Relaxed surfaces of MgLi5Hf18N24 (P-3m1)

Miller indices refer to the conventional cell with roughly a = 6.3 Å, c = 15.4 Å. A slab's termination, or an adsorbate's site, needn't be the most stable one. Unless it was free, the lattice is the bulk crystal's, which may come from another functional.

A (10-12) slab (54 Hf, 15 Li, 3 Mg and 72 N atoms), relaxed in r2SCAN with the first 48 atoms held:
144
Lattice="6.3071 0 0 0 18.9127 0 0 0 26.1945" pbc="T T F"
Hf 1.573 1.557 11.983
Hf 4.734 1.557 11.983
N 0 3.132 11.985
N 3.154 3.146 12.001
Hf 1.592 4.695 11.965
Hf 4.715 4.695 11.965
N 0 6.299 12.026
N 3.154 6.288 11.988
Hf 1.577 7.87 11.992
Hf 4.73 7.87 11.992
N 3.154 9.442 11.959
N 0 9.453 11.997
Hf 1.562 11.046 12.019
Hf 4.745 11.046 12.019
N 0 12.595 11.983
N 3.154 12.609 11.999
Hf 1.581 14.183 12.001
Hf 4.726 14.183 12.001
N 0 15.754 11.995
N 3.154 15.751 11.99
Hf 1.577 17.327 11.992
Hf 4.73 17.327 11.992
N 0 18.903 11.995
N 3.154 18.899 11.99
N 1.581 1.573 14.224
N 4.726 1.573 14.224
Hf 0 3.102 14.216
Li 3.154 3.125 14.211
N 1.555 4.743 14.225
N 4.752 4.743 14.225
Mg 0 6.293 14.222
Hf 3.154 6.293 14.222
N 1.555 7.843 14.219
N 4.752 7.843 14.219
Hf 0 9.483 14.228
Li 3.154 9.46 14.233
N 1.581 11.013 14.219
N 4.726 11.013 14.219
Li 0 12.617 14.236
Hf 3.154 12.61 14.225
N 1.575 14.172 14.222
N 4.732 14.172 14.222
Hf 0 15.749 14.222
Li 3.154 15.749 14.222
N 1.575 17.327 14.222
N 4.732 17.327 14.222
Li 0 18.882 14.208
Hf 3.154 18.889 14.218
N 3.154 15.754 7.347
N 0 18.902 7.348
N 3.154 3.137 7.357
N 0 6.294 7.367
N 3.154 9.448 7.431
N 0 12.6 7.354
N 0 3.137 7.515
N 3.154 6.291 7.495
N 0 9.449 7.492
N 3.154 12.603 7.513
N 0 15.754 7.527
N 3.154 18.902 7.527
Hf 1.58 4.712 7.65
Hf 4.727 4.712 7.65
Hf 1.566 7.854 7.638
Hf 4.741 7.854 7.638
Hf 1.565 11.039 7.638
Hf 4.742 11.039 7.638
Hf 1.576 1.565 7.651
Hf 4.732 1.565 7.651
Hf 1.579 14.184 7.65
Hf 4.728 14.184 7.65
Hf 1.576 17.327 7.652
Hf 4.731 17.327 7.652
N 1.58 1.563 9.695
N 4.727 1.563 9.695
N 1.57 4.721 9.701
N 4.738 4.721 9.701
N 1.596 7.894 9.697
N 4.711 7.894 9.697
N 1.602 11.005 9.691
N 4.705 11.005 9.691
N 1.573 14.173 9.695
N 4.734 14.173 9.695
N 1.577 17.325 9.694
N 4.73 17.325 9.694
Hf 0 3.137 9.796
Li 3.154 3.122 9.824
Li 0 6.274 9.834
Hf 3.154 6.264 9.791
Hf 0 9.449 9.799
Mg 3.154 9.454 9.792
Li 0 12.623 9.839
Hf 3.154 12.635 9.805
Hf 0 15.753 9.804
Li 3.154 15.762 9.838
Li 0 18.899 9.832
Hf 3.154 18.902 9.802
Hf 1.566 1.535 16.45
Hf 4.741 1.535 16.45
N 3.154 3.145 16.43
N 0 6.287 16.389
N 3.154 9.443 16.401
N 0 12.599 16.4
N 3.154 15.746 16.398
Hf 1.579 17.311 16.45
Hf 4.728 17.311 16.45
N 0 18.905 16.415
N 0 3.129 16.528
Hf 1.578 4.714 16.492
Hf 4.729 4.714 16.492
N 3.154 6.303 16.536
Hf 1.588 7.899 16.51
Hf 4.72 7.899 16.51
N 0 9.461 16.542
Hf 1.576 11.038 16.477
Hf 4.732 11.038 16.477
N 3.154 12.606 16.539
Hf 1.577 14.175 16.457
Hf 4.73 14.175 16.457
N 0 15.745 16.535
N 3.154 18.883 16.53
N 1.597 1.608 18.612
N 4.71 1.608 18.612
Mg 3.154 3.126 18.64
N 1.605 4.671 18.609
N 4.702 4.671 18.609
Li 0 6.293 18.6
N 1.591 7.84 18.598
N 4.716 7.84 18.598
Li 3.154 9.471 18.586
N 1.562 11.006 18.599
N 4.745 11.006 18.599
Li 0 12.61 18.573
N 1.581 14.171 18.597
N 4.726 14.171 18.597
Li 3.154 15.735 18.565
N 1.582 17.332 18.595
N 4.725 17.332 18.595
Li 0 18.884 18.585
Hf 0 3.095 18.707
Hf 3.154 6.377 18.724
Hf 0 9.541 18.721
Hf 3.154 12.655 18.705
Hf 0 15.73 18.697
Hf 3.154 18.787 18.699

A (10-13) slab (54 Hf, 15 Li, 3 Mg and 72 N atoms), relaxed in r2SCAN with the first 52 atoms held:
144
Lattice="6.3071 0 0 3.1535 22.5136 0 0 0 26.2369" pbc="T T F"
N 3.154 11.025 11.24
N 4.729 22.285 11.246
N 7.886 22.285 11.246
N 6.307 11.028 11.28
Li 3.154 1.318 11.558
Hf 6.307 1.318 11.558
Hf 4.73 12.575 11.558
Hf 7.884 12.575 11.558
N 3.154 14.122 11.836
N 1.575 2.864 11.87
N 4.732 2.864 11.87
N 6.307 14.125 11.876
Hf 3.154 4.396 12.176
Li 6.307 4.391 12.165
Hf 4.745 15.682 12.213
Hf 7.869 15.682 12.213
N 1.581 5.96 12.499
N 4.726 5.96 12.499
N 3.154 17.218 12.503
N 6.307 17.208 12.485
Li 3.154 7.484 12.793
Hf 6.307 7.461 12.793
Hf 4.726 18.761 12.817
Hf 7.888 18.761 12.817
N 1.555 9.067 13.127
N 4.752 9.067 13.127
N 3.154 20.3 13.116
N 6.307 20.302 13.122
Hf 3.154 10.587 13.431
Mg 6.307 10.587 13.431
Hf 4.73 21.844 13.431
Hf 7.884 21.844 13.431
N 3.154 0.875 13.745
N 6.307 0.872 13.74
N 4.752 12.107 13.735
N 7.862 12.107 13.735
Hf 1.581 2.413 14.045
Hf 4.726 2.413 14.045
Li 3.154 13.69 14.069
Hf 6.307 13.713 14.068
N 3.154 3.956 14.358
N 6.307 3.967 14.377
N 4.726 15.214 14.363
N 7.888 15.214 14.363
Hf 1.562 5.492 14.648
Hf 4.745 5.492 14.648
Hf 3.154 16.778 14.685
Li 6.307 16.783 14.697
N 6.307 7.049 14.986
N 3.154 7.052 15.025
N 4.732 18.31 14.991
N 7.882 18.31 14.991
N 3.152 15.466 7.411
N 1.825 4.076 7.519
Hf 2.981 5.685 7.776
Li 6.469 5.519 7.897
Hf 4.692 16.593 7.936
Hf 7.92 16.59 7.938
N 6.313 18.279 7.912
N 4.794 6.831 8.158
N 1.568 6.974 8.218
N 3.158 18.181 8.228
Hf 6.264 8.466 8.463
Li 3.118 8.475 8.574
Hf 4.743 19.659 8.58
Hf 7.881 19.655 8.581
N 3.163 21.244 8.591
N 1.571 9.941 8.841
N 4.71 9.922 8.829
N 6.307 21.203 8.804
Hf 3.136 11.358 9.069
Li 6.304 11.408 9.14
Hf 1.587 0.193 9.221
Hf 4.724 0.187 9.216
N 3.192 1.714 9.266
Hf 1.585 3.344 9.335
N 6.301 1.734 9.372
N 4.719 12.999 9.441
N 7.893 13.005 9.439
Mg 3.155 14.476 9.457
Hf 6.303 14.337 9.583
Hf 4.763 3.242 9.834
N 6.279 4.794 9.914
N 3.16 4.882 9.906
N 4.698 16.121 9.946
N 7.917 16.124 9.947
Hf 4.731 6.382 10.261
Hf 1.574 6.412 10.367
Hf 3.147 17.65 10.386
Li 6.304 17.578 10.367
N 6.296 7.949 10.55
N 4.737 19.225 10.583
N 7.881 19.228 10.586
N 3.15 7.921 10.675
Hf 1.578 9.472 10.948
Hf 4.709 9.459 10.948
Li 3.16 20.733 11.023
Hf 6.318 20.736 11.019
Li 3.16 19.866 15.207
Hf 6.319 19.864 15.228
Hf 1.578 8.602 15.269
Hf 4.717 8.594 15.271
N 6.304 10.159 15.556
N 4.73 21.37 15.65
N 7.887 21.368 15.647
N 3.142 10.133 15.686
Li 3.15 0.469 15.846
Hf 6.297 0.437 15.872
Hf 4.708 11.685 15.885
Hf 7.89 11.71 15.979
N 1.564 1.95 16.316
N 4.746 1.946 16.314
N 6.315 13.208 16.343
N 3.131 13.285 16.315
Hf 7.92 14.846 16.403
Li 6.305 3.69 16.484
Hf 3.148 3.709 16.779
N 4.707 5.146 16.81
N 1.593 5.152 16.819
Hf 4.743 14.746 16.904
N 3.149 16.344 16.872
N 6.347 16.362 16.969
Hf 4.743 17.896 17.02
Hf 7.876 17.902 17.024
Hf 6.296 6.652 17.137
Mg 3.148 6.662 17.153
N 1.586 8.135 17.438
N 4.7 8.12 17.425
N 6.306 19.384 17.455
N 3.162 19.351 17.62
Hf 4.715 20.924 17.638
Hf 7.909 20.928 17.637
Li 6.263 9.573 17.678
Hf 3.107 9.662 17.775
N 4.726 11.111 18.019
N 1.642 11.257 18.086
N 3.159 22.414 18.085
N 6.311 22.395 18.199
Hf 1.663 1.434 18.27
Hf 4.642 1.436 18.271
Li 3.32 12.583 18.351
Hf 6.134 12.408 18.461
N 3.154 2.769 18.644
N 4.968 14.006 18.724
